Relaxed surfaces of LaPdIn4 (Cmcm)

Miller indices refer to the conventional cell with roughly a = 4.6 Å, b = 17.1 Å, c = 7.4 Å. A slab's termination, or an adsorbate's site, needn't be the most stable one. Unless it was free, the lattice is the bulk crystal's, which may come from another functional.

A (112) slab (32 In, 8 La and 8 Pd atoms), relaxed in r2SCAN:
48
Lattice="8.8412 0 0 -2.3848 11.54 0 0 0 25.765" pbc="T T F"
In 3.383 11.144 7.846
In 4.546 4.805 8.149
In 7.208 2.458 8.216
Pd 4.604 2.064 8.276
La 5.018 8.104 8.507
In 7.613 5.543 8.619
In 1.85 6.624 8.723
In -0.6 8.713 8.664
In 6.431 11.315 8.706
La 1.476 3.186 9.092
In 2.947 0.206 9.178
Pd 1.948 9.304 9.256
In 4.634 3.093 10.701
Pd 3.289 5.57 10.834
La 6.21 0.101 11.242
In 5.875 6.018 11.244
In 3.375 8.32 11.288
In 7.65 3.363 11.411
In 6.455 9.15 11.454
In 0.582 0.746 11.64
In 0.66 10.031 11.618
La 0.185 6.68 11.814
Pd 3.16 1.275 12.077
In 1.86 3.807 12.272
In 3.404 6.416 13.493
Pd 2.104 8.948 13.688
La 5.08 3.543 13.951
In 4.604 0.192 14.147
In 4.682 9.477 14.125
In 7.651 1.073 14.311
In 6.455 6.86 14.354
In 1.889 1.903 14.477
In -0.611 4.205 14.521
La -0.946 10.122 14.523
Pd 1.976 4.653 14.931
In 0.63 7.13 15.064
Pd 3.316 0.919 16.509
In 2.317 10.018 16.587
La 3.788 7.038 16.673
In 3.414 3.599 17.042
In 5.864 1.51 17.101
In 6.492 4.68 17.146
In 5.289 10.448 17.059
La 0.246 2.119 17.258
In 6.897 7.765 17.549
Pd 0.66 8.159 17.489
In 0.718 5.418 17.616
In -0.503 10.619 17.919

A (010) slab (32 In, 8 La and 8 Pd atoms), relaxed in r2SCAN:
48
Lattice="7.3839 0 0 0 9.1835 0 0 0 32.7158" pbc="T T F"
In 3.83 0 8.046
In 7.245 0 8.046
In 1.846 2.146 8.874
In 1.846 7.038 8.874
La 5.538 2.257 9.918
La 5.538 6.927 9.918
In 0.364 4.592 10.815
In 3.328 4.592 10.815
In 0.366 0 11.058
In 3.326 0 11.058
Pd 1.846 2.334 11.629
Pd 1.846 6.85 11.629
Pd 5.538 4.592 12.5
Pd 5.538 0 12.632
In 4.054 2.312 13.183
In 7.022 2.312 13.183
In 4.054 6.872 13.183
In 7.022 6.872 13.183
La 1.846 0 14.279
La 1.846 4.592 14.271
In 5.538 0 15.234
In 5.538 4.592 15.157
In 0 2.311 16.358
In 3.692 2.311 16.358
In 0 6.873 16.358
In 3.692 6.873 16.358
In 1.846 0 17.482
In 1.846 4.592 17.559
La 5.538 0 18.436
La 5.538 4.592 18.444
In 0.362 2.312 19.533
In 3.33 2.312 19.533
In 0.362 6.872 19.533
In 3.33 6.872 19.533
Pd 1.846 0 20.084
Pd 1.846 4.592 20.216
Pd 5.538 2.334 21.087
Pd 5.538 6.85 21.087
In 4.058 0 21.658
In 7.018 0 21.658
In 4.056 4.592 21.9
In 7.02 4.592 21.9
La 1.846 2.257 22.798
La 1.846 6.927 22.798
In 5.538 2.146 23.842
In 5.538 7.038 23.842
In 0.138 0 24.67
In 3.554 0 24.67

A (100) slab (40 In, 10 La and 10 Pd atoms), relaxed in r2SCAN:
60
Lattice="7.3839 0 0 0 17.0758 0 0 0 24.8235" pbc="T T F"
In 0.378 3.13 7.648
In 3.314 3.13 7.648
In 4.07 13.946 7.648
In 7.006 13.946 7.648
In 5.538 7.29 7.693
In 1.846 9.786 7.693
In 0 0 7.918
In 3.692 0 7.918
La 1.846 6.364 7.901
La 5.538 10.711 7.901
Pd 5.538 4.63 7.988
Pd 1.846 12.445 7.988
In 1.846 1.231 10.045
In 0 8.538 9.987
In 3.692 8.538 9.987
In 5.538 15.845 10.045
La 5.538 2.118 10.079
In 4.05 5.421 10.133
In 7.025 5.421 10.133
In 0.358 11.655 10.133
In 3.334 11.655 10.133
La 1.846 14.958 10.079
Pd 1.846 3.876 10.183
Pd 5.538 13.2 10.183
In 0 0 12.412
In 3.692 0 12.412
In 0.356 3.127 12.412
In 3.336 3.127 12.412
Pd 5.538 4.712 12.412
La 1.846 6.515 12.412
In 5.538 7.368 12.412
In 1.846 9.707 12.412
La 5.538 10.56 12.412
Pd 1.846 12.364 12.412
In 4.048 13.949 12.412
In 7.028 13.949 12.412
Pd 1.846 3.876 14.641
Pd 5.538 13.2 14.641
La 5.538 2.118 14.745
In 4.05 5.421 14.691
In 7.025 5.421 14.691
In 0.358 11.655 14.691
In 3.334 11.655 14.691
La 1.846 14.958 14.745
In 1.846 1.231 14.778
In 0 8.538 14.837
In 3.692 8.538 14.837
In 5.538 15.845 14.778
Pd 5.538 4.63 16.835
Pd 1.846 12.445 16.835
In 0 0 16.906
In 3.692 0 16.906
La 1.846 6.364 16.923
La 5.538 10.711 16.923
In 5.538 7.29 17.13
In 1.846 9.786 17.13
In 0.378 3.13 17.175
In 3.314 3.13 17.175
In 4.07 13.946 17.175
In 7.006 13.946 17.175

A (150) slab (32 In, 8 La and 8 Pd atoms), relaxed in r2SCAN:
48
Lattice="7.3839 0 0 0 14.3064 0 0 0 25.9133" pbc="T T F"
In 1.846 6.2 8.31
Pd 1.846 11.318 8.354
In 0.303 9.098 8.535
In 3.389 9.098 8.535
La 1.846 0.628 8.753
In 0.05 3.633 8.817
In 3.642 3.633 8.817
In 5.538 1.045 8.897
In 4.119 12.526 8.898
In 6.957 12.526 8.898
La 5.538 6.6 9.166
Pd 5.538 10.234 9.748
Pd 1.846 7.641 10.665
La 1.846 11.282 11.217
In 1.846 2.57 11.253
In 0.363 5.435 11.381
In 3.329 5.435 11.381
In 3.737 0.038 11.598
In 7.338 0.038 11.598
In 4.06 8.777 11.671
In 7.016 8.777 11.671
In 5.538 11.778 11.915
La 5.538 3.01 11.978
Pd 5.538 6.531 12.491
Pd 1.846 4.091 13.423
La 1.846 7.612 13.936
In 1.846 13.151 13.998
In 0.368 1.845 14.242
In 3.324 1.845 14.242
In 0.045 10.584 14.316
In 3.647 10.584 14.316
In 4.055 5.187 14.533
In 7.021 5.187 14.533
In 5.538 8.052 14.661
La 5.538 13.647 14.696
Pd 5.538 2.981 15.249
Pd 1.846 0.388 16.165
La 1.846 4.022 16.747
In 1.846 9.577 17.016
In 0.427 12.402 17.015
In 3.265 12.402 17.015
In 3.742 6.989 17.096
In 7.334 6.989 17.096
La 5.538 9.994 17.16
In 3.995 1.524 17.379
In 7.081 1.524 17.379
In 5.538 4.422 17.603
Pd 5.538 13.611 17.56
